Relaxed crystal structures

AgPN2 (I-42d), relaxed in r2SCANh:
{"group": "I-42d", "cell": {"a": 4.862, "c": 7.422}, "sites": [["Ag", "4a", 0, 0, 0], ["P", "4b", 0, 0, 0.5], ["N", "8d", 0.3793, 0.25, 0.125]]}

Ag7InP8N16 (P-4), relaxed in r2SCANh:
{"group": "P-4", "cell": {"a": 6.962, "c": 7.405}, "sites": [["In", "1a", 0, 0, 0], ["Ag", "1c", 0.5, 0.5, 0], ["Ag", "2g", 0, 0.5, 0.498], ["Ag", "4h", 0.251, 0.2515, 0.2518], ["P", "1b", 0, 0, 0.5], ["P", "1d", 0.5, 0.5, 0.5], ["P", "2g", 0, 0.5, -0.003], ["P", "4h", 0.2525, 0.7484, 0.2521], ["N", "4h", 0.3262, 0.9304, 0.1335], ["N", "4h", 0.8173, 0.4321, 0.1241], ["N", "4h", 0.8162, 0.9317, 0.6239], ["N", "4h", 0.3175, 0.4351, 0.6239]]}

Ag7RhP8N16 (P2), relaxed in r2SCANh:
{"group": "P2", "cell": {"a": 6.853, "b": 7.418, "c": 6.879, "beta": 90.18}, "sites": [["Ag", "1a", 0, 0, 0], ["Ag", "1b", 0, 0.4952, 0.5], ["Ag", "1c", 0.5, 0.4965, 0], ["Ag", "2e", 0.2479, 0.7457, 0.2451], ["Ag", "2e", 0.253, 0.2456, 0.7481], ["Rh", "1d", 0.5, 0.951, 0.5], ["P", "1a", 0, 0.4942, 0], ["P", "1b", 0, 0.9973, 0.5], ["P", "1c", 0.5, 0.9996, 0], ["P", "1d", 0.5, 0.498, 0.5], ["P", "2e", 0.2479, 0.748, 0.7507], ["P", "2e", 0.2518, 0.246, 0.2528], ["N", "2e", 0.0611, 0.8718, 0.6865], ["N", "2e", 0.0644, 0.3702, 0.1866], ["N", "2e", 0.1853, 0.6207, 0.9347], ["N", "2e", 0.1905, 0.1197, 0.4388], ["N", "2e", 0.3144, 0.6252, 0.5639], ["N", "2e", 0.3147, 0.1231, 0.066], ["N", "2e", 0.4333, 0.8755, 0.8141], ["N", "2e", 0.4351, 0.3751, 0.3145]]}

Ag7CuP8N16 (P-4), relaxed in r2SCANh:
{"group": "P-4", "cell": {"a": 6.819, "c": 7.445}, "sites": [["Ag", "1a", 0, 0, 0], ["Ag", "2g", 0, 0.5, 0.4991], ["Ag", "4h", 0.2503, 0.2526, 0.2486], ["Cu", "1c", 0.5, 0.5, 0], ["P", "1b", 0, 0, 0.5], ["P", "1d", 0.5, 0.5, 0.5], ["P", "2g", 0, 0.5, 0.9981], ["P", "4h", 0.2509, 0.2511, 0.7512], ["N", "4h", 0.0625, 0.3133, 0.8738], ["N", "4h", 0.0639, 0.8128, 0.3742], ["N", "4h", 0.1935, 0.5624, 0.1185], ["N", "4h", 0.3141, 0.4364, 0.6254]]}

Ag7AuP8N16 (P-4), relaxed in r2SCANh:
{"group": "P-4", "cell": {"a": 6.869, "c": 7.451}, "sites": [["Au", "1a", 0, 0, 0], ["Ag", "1c", 0.5, 0.5, 0], ["Ag", "2g", 0, 0.5, 0.5008], ["Ag", "4h", 0.2481, 0.2498, 0.2498], ["P", "1b", 0, 0, 0.5], ["P", "1d", 0.5, 0.5, 0.5], ["P", "2g", 0, 0.5, 0.0007], ["P", "4h", 0.2498, 0.7495, 0.2506], ["N", "4h", 0.3153, 0.9351, 0.1256], ["N", "4h", 0.8146, 0.4353, 0.125], ["N", "4h", 0.8137, 0.934, 0.6228], ["N", "4h", 0.3149, 0.436, 0.6255]]}

Ag8AsP7N16 (P-4), relaxed in r2SCANh:
{"group": "P-4", "cell": {"a": 6.912, "c": 7.481}, "sites": [["Ag", "1a", 0, 0, 0], ["Ag", "1c", 0.5, 0.5, 0], ["Ag", "2g", 0, 0.5, 0.5038], ["Ag", "4h", 0.2538, 0.2508, 0.2482], ["As", "1b", 0, 0, 0.5], ["P", "1d", 0.5, 0.5, 0.5], ["P", "2g", 0, 0.5, -0.0033], ["P", "4h", 0.2516, 0.7445, 0.2456], ["N", "4h", 0.315, 0.9338, 0.1268], ["N", "4h", 0.8129, 0.4372, 0.1183], ["N", "4h", 0.7982, 0.939, 0.6343], ["N", "4h", 0.3178, 0.4344, 0.627]]}

Ag8NbP7N16 (P-4), relaxed in r2SCANh:
{"group": "P-4", "cell": {"a": 6.918, "c": 7.655}, "sites": [["Ag", "1a", 0, 0, 0], ["Ag", "1c", 0.5, 0.5, 0], ["Ag", "2g", 0, 0.5, 0.5063], ["Ag", "4h", 0.2485, 0.2478, 0.252], ["Nb", "1b", 0, 0, 0.5], ["P", "1d", 0.5, 0.5, 0.5], ["P", "2g", 0, 0.5, -0.0071], ["P", "4h", 0.2559, 0.7352, 0.2381], ["N", "4h", 0.3152, 0.9317, 0.1276], ["N", "4h", 0.8084, 0.4424, 0.1089], ["N", "4h", 0.7855, 0.9315, 0.6445], ["N", "4h", 0.3201, 0.4369, 0.6299]]}

Ag8ReP7N16 (P-4), relaxed in r2SCANh:
{"group": "P-4", "cell": {"a": 6.92, "c": 7.605}, "sites": [["Ag", "1a", 0, 0, 0], ["Ag", "1c", 0.5, 0.5, 0], ["Ag", "2g", 0, 0.5, 0.5056], ["Ag", "4h", 0.247, 0.2451, 0.254], ["Re", "1b", 0, 0, 0.5], ["P", "1d", 0.5, 0.5, 0.5], ["P", "2g", 0, 0.5, -0.0056], ["P", "4h", 0.2559, 0.737, 0.2392], ["N", "4h", 0.3154, 0.9318, 0.1269], ["N", "4h", 0.8093, 0.442, 0.1117], ["N", "4h", 0.786, 0.933, 0.6414], ["N", "4h", 0.3197, 0.4372, 0.6298]]}

Ag6NbP5N12 (Pc), relaxed in r2SCANh:
{"group": "Pc", "cell": {"a": 6.927, "b": 6.933, "c": 12.121, "beta": 106.85}, "sites": [["Nb", "2a", -0.0057, 0.8794, 0], ["P", "2a", 0.5, 0.3695, 0], ["P", "2a", 0.3541, 0.1343, 0.1754], ["P", "2a", 0.8146, 0.6172, 0.1691], ["P", "2a", 0.1704, 0.606, 0.8264], ["P", "2a", 0.6564, 0.1426, 0.8295], ["Ag", "2a", 0.0049, 0.381, 0.0038], ["Ag", "2a", 0.4855, 0.8746, -0.0038], ["Ag", "2a", 0.319, 0.626, 0.1565], ["Ag", "2a", 0.8424, 0.1246, 0.1702], ["Ag", "2a", 0.1632, 0.117, 0.8307], ["Ag", "2a", 0.671, 0.6302, 0.843], ["N", "2a", 0.2519, 0.9495, 0.0993], ["N", "2a", 0.8221, 0.8073, 0.0928], ["N", "2a", 0.0252, 0.6703, 0.9031], ["N", "2a", 0.8857, 0.0983, 0.9056], ["N", "2a", 0.3669, 0.3106, 0.087], ["N", "2a", 0.7254, 0.4329, 0.0831], ["N", "2a", 0.3927, 0.5471, 0.914], ["N", "2a", 0.5165, 0.1872, 0.9158], ["N", "2a", 0.2042, 0.2055, 0.251], ["N", "2a", 0.0526, 0.5706, 0.2424], ["N", "2a", 0.5744, 0.0598, 0.258], ["N", "2a", 0.664, 0.6671, 0.249]]}

Ag8NbP7N16 (C2), relaxed in HSE06:
{"group": "I2", "cell": {"a": 6.92, "b": 7.687, "c": 13.812, "beta": 89.91}, "sites": [["Nb", "2a", 0, 0.0003, 0], ["Ag", "2a", 0, 0.5014, 0], ["Ag", "2b", 0.5, 0.0043, 0], ["P", "2b", 0.5, 0.494, 0], ["P", "4c", 0.4982, 0.0037, 0.2489], ["Ag", "4c", -0.0154, 0.9944, 0.2406], ["P", "4c", 0.26, 0.2658, 0.1321], ["P", "4c", 0.7315, 0.7349, 0.1282], ["Ag", "4c", 0.7537, 0.2507, 0.1228], ["Ag", "4c", 0.247, 0.75, 0.1247], ["N", "4c", 0.0744, 0.1475, 0.1049], ["N", "4c", 0.788, 0.8525, 0.0348], ["N", "4c", 0.4443, 0.1384, 0.1597], ["N", "4c", 0.6709, 0.8664, 0.2175], ["N", "4c", 0.9237, 0.6187, 0.1585], ["N", "4c", 0.5525, 0.608, 0.0971], ["N", "4c", 0.3148, 0.3749, 0.0332], ["N", "4c", 0.1995, 0.3952, 0.2223]]}

Ag8NbP7N16 (C2), relaxed in r2SCANh:
{"group": "I2", "cell": {"a": 9.787, "b": 9.789, "c": 15.31, "beta": 89.89}, "sites": [["Nb", "4c", 0.1253, -0.0009, 0.8133], ["P", "4c", 0.6248, 0.0006, 0.8122], ["P", "4c", 0.1149, 0.4944, 0.8186], ["P", "4c", 0.6349, 0.5051, 0.8178], ["P", "4c", 0.376, 0.2536, 0.064], ["P", "4c", 0.3723, 0.7514, 0.0605], ["P", "4c", 0.8731, 0.2588, 0.055], ["P", "4c", 0.8784, 0.7354, 0.0584], ["Ag", "4c", 0.127, 0.0002, 0.0614], ["Ag", "4c", 0.6232, 0, 0.0622], ["Ag", "4c", 0.1296, 0.5001, 0.0651], ["Ag", "4c", 0.6219, 0.5001, 0.0642], ["Ag", "4c", 0.3776, 0.2476, 0.8112], ["Ag", "4c", 0.3747, 0.7484, 0.8143], ["Ag", "4c", 0.8757, 0.249, 0.8131], ["Ag", "4c", 0.8739, 0.755, 0.8097], ["N", "4c", 0.1965, 0.141, 0.886], ["N", "4c", 0.6813, 0.1265, 0.8745], ["N", "4c", 0.1845, 0.6184, 0.8763], ["N", "4c", 0.693, 0.6267, 0.8809], ["N", "4c", 0.434, 0.3785, 0.1256], ["N", "4c", 0.431, 0.8764, 0.1233], ["N", "4c", 0.9437, 0.3769, 0.1158], ["N", "4c", 0.9465, 0.8571, 0.1149], ["N", "4c", 0.267, 0.9259, 0.7409], ["N", "4c", 0.7472, 0.9419, 0.7481], ["N", "4c", 0.9849, 0.0724, 0.7404], ["N", "4c", 0.502, 0.0579, 0.748], ["N", "4c", 0.2488, 0.3176, 0.0078], ["N", "4c", 0.2467, 0.8063, -0.0015], ["N", "2a", 0, 0.1895, 0], ["N", "2a", 0, 0.668, 0], ["N", "2b", 0.5, 0.196, 0], ["N", "2b", 0.5, 0.6941, 0]]}

Ag15Ge2P15N32 (I-4), relaxed in HSE06:
{"group": "I-4", "cell": {"a": 9.772, "c": 14.934}, "sites": [["Ge", "2a", 0, 0, 0], ["Ge", "2c", 0, 0.5, 0.25], ["P", "2b", 0, 0, 0.5], ["P", "4f", 0, 0.5, 0.0024], ["P", "8g", 0.2531, 0.2521, 0.2522], ["P", "8g", 0.2513, 0.9951, 0.8729], ["P", "8g", 0.2491, 0.4994, 0.8754], ["Ag", "4e", 0, 0, 0.249], ["Ag", "2d", 0, 0.5, 0.75], ["Ag", "8g", 0.2523, 0.248, -0.0006], ["Ag", "8g", 0.2531, -0.0009, 0.1242], ["Ag", "8g", 0.2543, 0.4983, 0.1242], ["N", "8g", 0.075, 0.1344, 0.0682], ["N", "8g", 0.5584, 0.1242, 0.0611], ["N", "8g", 0.059, 0.6216, 0.0681], ["N", "8g", 0.5595, 0.6253, 0.0623], ["N", "8g", 0.3122, 0.3786, 0.3127], ["N", "8g", 0.3082, 0.8764, 0.3113], ["N", "8g", 0.8162, 0.375, 0.3065], ["N", "8g", 0.8077, 0.8724, 0.3144]]}

Ag15Sn2P15N32 (I-4), relaxed in HSE06:
{"group": "I-4", "cell": {"a": 9.834, "c": 15.032}, "sites": [["Sn", "2a", 0, 0, 0], ["Sn", "2d", 0, 0.5, 0.75], ["P", "2b", 0, 0, 0.5], ["P", "4f", 0, 0.5, -0.0018], ["P", "8g", 0.2488, 0.2586, 0.2529], ["P", "8g", 0.2599, 0.9911, 0.8725], ["P", "8g", 0.2545, 0.4993, 0.8736], ["Ag", "4e", 0, 0, 0.2457], ["Ag", "2c", 0, 0.5, 0.25], ["Ag", "8g", 0.2556, 0.2536, -0.0018], ["Ag", "8g", 0.2509, -0.0011, 0.1253], ["Ag", "8g", 0.2502, 0.5018, 0.1235], ["N", "8g", 0.0862, 0.1445, 0.0727], ["N", "8g", 0.5559, 0.1231, 0.0684], ["N", "8g", 0.0571, 0.6225, 0.0615], ["N", "8g", 0.5581, 0.624, 0.0625], ["N", "8g", 0.3078, 0.3806, 0.3162], ["N", "8g", 0.2989, 0.8745, 0.3099], ["N", "8g", 0.8235, 0.3749, 0.3056], ["N", "8g", 0.8091, 0.8718, 0.3119]]}

Ag15Ge2P15N32 (P1), relaxed in HSE06:
{"group": "P1", "cell": {"a": 6.91, "b": 6.909, "c": 14.947, "alpha": 89.89, "beta": 90.02, "gamma": 90}, "sites": [["Ge", "1a", 0.0003, 0.0007, -0.0001], ["Ge", "1a", 0.0125, 0.5065, 0.503], ["P", "1a", 0.5, 0.501, -0.0001], ["P", "1a", 0.2589, 0.2511, 0.1282], ["P", "1a", 0.7413, 0.7497, 0.1283], ["P", "1a", -0.0001, 0.4995, 0.2508], ["P", "1a", 0.5002, 0.0002, 0.2526], ["P", "1a", 0.2521, 0.7511, 0.3747], ["P", "1a", 0.7515, 0.247, 0.3756], ["P", "1a", 0, -0.0015, 0.5011], ["P", "1a", 0.5012, 0.5003, 0.4985], ["P", "1a", 0.249, 0.246, 0.6246], ["P", "1a", 0.7484, 0.7531, 0.6246], ["P", "1a", 0, 0.5006, 0.746], ["P", "1a", 0.5002, 0.0021, 0.7502], ["P", "1a", 0.2499, 0.7419, 0.8715], ["P", "1a", 0.7501, 0.2607, 0.8718], ["Ag", "1a", 0.0001, 0.5009, -0.0003], ["Ag", "1a", 0.5002, 0.0007, 0.0004], ["Ag", "1a", 0.2466, 0.7474, 0.124], ["Ag", "1a", 0.7538, 0.2532, 0.1238], ["Ag", "1a", -0.0004, 0, 0.2457], ["Ag", "1a", 0.501, 0.4996, 0.2517], ["Ag", "1a", 0.2494, 0.2493, 0.374], ["Ag", "1a", 0.7527, 0.7501, 0.3733], ["Ag", "1a", 0.4992, 0, 0.4994], ["Ag", "1a", 0.2585, 0.7525, 0.6276], ["Ag", "1a", 0.7451, 0.2495, 0.6249], ["Ag", "1a", -0.0013, 0.0002, 0.7538], ["Ag", "1a", 0.4999, 0.5001, 0.7487], ["Ag", "1a", 0.2526, 0.2481, 0.8762], ["Ag", "1a", 0.7472, 0.7538, 0.876], ["N", "1a", 0.2065, 0.0627, 0.0704], ["N", "1a", 0.7941, 0.9384, 0.0705], ["N", "1a", 0.3185, 0.4376, 0.065], ["N", "1a", 0.6815, 0.5639, 0.0651], ["N", "1a", 0.071, 0.3166, 0.1906], ["N", "1a", 0.9294, 0.6835, 0.1907], ["N", "1a", 0.4413, 0.1924, 0.1951], ["N", "1a", 0.5588, 0.8081, 0.1951], ["N", "1a", 0.3128, 0.9386, 0.3157], ["N", "1a", 0.6861, 0.0604, 0.3163], ["N", "1a", 0.8194, 0.4333, 0.3166], ["N", "1a", 0.1811, 0.5647, 0.3171], ["N", "1a", 0.067, 0.8082, 0.4413], ["N", "1a", 0.9387, 0.1821, 0.438], ["N", "1a", 0.4357, 0.6848, 0.4373], ["N", "1a", 0.5685, 0.3142, 0.4389], ["N", "1a", 0.1858, 0.0619, 0.562], ["N", "1a", 0.8131, 0.9354, 0.5608], ["N", "1a", 0.3098, 0.4334, 0.5587], ["N", "1a", 0.6806, 0.5672, 0.5627], ["N", "1a", 0.0595, 0.3166, 0.6805], ["N", "1a", 0.9405, 0.6838, 0.6797], ["N", "1a", 0.4328, 0.185, 0.6857], ["N", "1a", 0.5676, 0.8189, 0.6868], ["N", "1a", 0.3152, 0.9313, 0.8097], ["N", "1a", 0.6845, 0.0726, 0.8098], ["N", "1a", 0.8092, 0.4423, 0.8041], ["N", "1a", 0.1911, 0.5605, 0.8038], ["N", "1a", 0.0615, 0.7944, 0.9292], ["N", "1a", 0.9385, 0.2077, 0.9295], ["N", "1a", 0.4364, 0.6823, 0.9344], ["N", "1a", 0.5636, 0.3201, 0.9346]]}

Ag15Ge2P15N32 (P1), relaxed in r2SCANh:
{"group": "P1", "cell": {"a": 6.914, "b": 6.91, "c": 14.896, "alpha": 89.77, "beta": 90.02, "gamma": 89.96}, "sites": [["Ge", "1a", 0.0002, 0.0012, -0.0001], ["Ge", "1a", 0.0216, 0.5142, 0.5033], ["P", "1a", 0.4999, 0.5018, -0.0001], ["P", "1a", 0.2588, 0.2511, 0.1278], ["P", "1a", 0.7413, 0.7498, 0.1282], ["P", "1a", -0.0002, 0.4984, 0.2507], ["P", "1a", 0.4999, 0, 0.2524], ["P", "1a", 0.2546, 0.7495, 0.3741], ["P", "1a", 0.753, 0.2454, 0.3757], ["P", "1a", 0.0001, -0.0031, 0.5011], ["P", "1a", 0.5027, 0.5002, 0.4985], ["P", "1a", 0.2473, 0.2458, 0.6246], ["P", "1a", 0.7474, 0.7527, 0.6248], ["P", "1a", 0, 0.5014, 0.7463], ["P", "1a", 0.5003, 0.0041, 0.7503], ["P", "1a", 0.25, 0.7434, 0.8714], ["P", "1a", 0.7501, 0.2622, 0.872], ["Ag", "1a", 0, 0.5018, 0.0001], ["Ag", "1a", 0.5004, 0.0014, -0.0001], ["Ag", "1a", 0.246, 0.7474, 0.1238], ["Ag", "1a", 0.754, 0.2532, 0.1236], ["Ag", "1a", -0.0008, -0.0005, 0.2456], ["Ag", "1a", 0.5021, 0.4984, 0.2514], ["Ag", "1a", 0.2511, 0.2489, 0.3743], ["Ag", "1a", 0.7546, 0.7496, 0.3726], ["Ag", "1a", 0.4979, -0.0005, 0.4994], ["Ag", "1a", 0.2606, 0.7532, 0.6291], ["Ag", "1a", 0.7469, 0.2487, 0.6242], ["Ag", "1a", -0.0027, 0, 0.7538], ["Ag", "1a", 0.4994, 0.4999, 0.7486], ["Ag", "1a", 0.2525, 0.2488, 0.8764], ["Ag", "1a", 0.7471, 0.7552, 0.8761], ["N", "1a", 0.2062, 0.0632, 0.0701], ["N", "1a", 0.7946, 0.9384, 0.0704], ["N", "1a", 0.3186, 0.4378, 0.0649], ["N", "1a", 0.6811, 0.5645, 0.0651], ["N", "1a", 0.0714, 0.3163, 0.1903], ["N", "1a", 0.9291, 0.6829, 0.1908], ["N", "1a", 0.4409, 0.192, 0.1947], ["N", "1a", 0.5587, 0.8082, 0.1949], ["N", "1a", 0.3123, 0.9377, 0.3153], ["N", "1a", 0.6847, 0.0599, 0.3163], ["N", "1a", 0.8197, 0.4315, 0.3162], ["N", "1a", 0.1814, 0.5637, 0.3169], ["N", "1a", 0.0712, 0.8033, 0.443], ["N", "1a", 0.9406, 0.1754, 0.4358], ["N", "1a", 0.4387, 0.6834, 0.4361], ["N", "1a", 0.5712, 0.3133, 0.4399], ["N", "1a", 0.1845, 0.0612, 0.5626], ["N", "1a", 0.8127, 0.9332, 0.5599], ["N", "1a", 0.3067, 0.4337, 0.5571], ["N", "1a", 0.6757, 0.5671, 0.565], ["N", "1a", 0.0597, 0.3167, 0.6813], ["N", "1a", 0.9404, 0.6842, 0.6796], ["N", "1a", 0.4324, 0.1864, 0.685], ["N", "1a", 0.5685, 0.821, 0.6875], ["N", "1a", 0.3154, 0.9329, 0.8096], ["N", "1a", 0.684, 0.075, 0.8099], ["N", "1a", 0.8094, 0.4439, 0.8044], ["N", "1a", 0.1911, 0.5621, 0.8038], ["N", "1a", 0.0617, 0.7958, 0.9291], ["N", "1a", 0.9381, 0.2083, 0.9297], ["N", "1a", 0.4361, 0.6832, 0.9344], ["N", "1a", 0.5638, 0.3215, 0.9347]]}

Ag15Ge2P15N32 (P2), relaxed in r2SCANh:
{"group": "P2", "cell": {"a": 6.88, "b": 14.941, "c": 6.911, "beta": 90.1}, "sites": [["Ge", "1a", 0, 0.0012, 0], ["Ge", "1c", 0.5, 1.0063, 0], ["P", "1d", 0.5, -0.0012, 0.5], ["P", "2e", 0.248, 0.1295, 0.2604], ["P", "1c", 0.5, 0.2509, 0], ["P", "1b", 0, 0.2549, 0.5], ["P", "2e", 0.751, 0.3765, 0.2481], ["P", "1a", 0, 0.5003, 0], ["P", "1d", 0.5, 0.5002, 0.5], ["P", "2e", 0.2486, 0.6242, 0.2488], ["P", "1c", 0.5, 0.7463, 0], ["P", "1b", 0, 0.749, 0.5], ["P", "2e", 0.7405, 0.8708, 0.2522], ["Ag", "1b", 0, -0.0004, 0.5], ["Ag", "2e", 0.748, 0.1276, 0.2514], ["Ag", "1a", 0, 0.2497, 0], ["Ag", "1d", 0.5, 0.2553, 0.5], ["Ag", "2e", 0.2533, 0.3765, 0.249], ["Ag", "1b", 0, 0.5002, 0.5], ["Ag", "1c", 0.5, 0.5004, 0], ["Ag", "2e", 0.7503, 0.6236, 0.2529], ["Ag", "1a", 0, 0.75, 0], ["Ag", "1d", 0.5, 0.7456, 0.5], ["Ag", "2e", 0.2426, 0.8739, 0.2522], ["N", "2e", 0.0611, 0.0701, 0.2071], ["N", "2e", 0.4349, 0.0638, 0.3192], ["N", "2e", 0.3179, 0.1875, 0.07], ["N", "2e", 0.1912, 0.195, 0.4416], ["N", "2e", 0.9391, 0.3162, 0.3128], ["N", "2e", 0.5682, 0.3131, 0.1828], ["N", "2e", 0.814, 0.4386, 0.0633], ["N", "2e", 0.6846, 0.4381, 0.4333], ["N", "2e", 0.0632, 0.562, 0.1856], ["N", "2e", 0.4337, 0.5623, 0.3155], ["N", "2e", 0.313, 0.6846, 0.0613], ["N", "2e", 0.1838, 0.6871, 0.4319], ["N", "2e", 0.9304, 0.811, 0.3156], ["N", "2e", 0.5567, 0.8071, 0.1897], ["N", "2e", 0.7869, 0.9323, 0.0624], ["N", "2e", 0.6814, 0.9346, 0.4363]]}
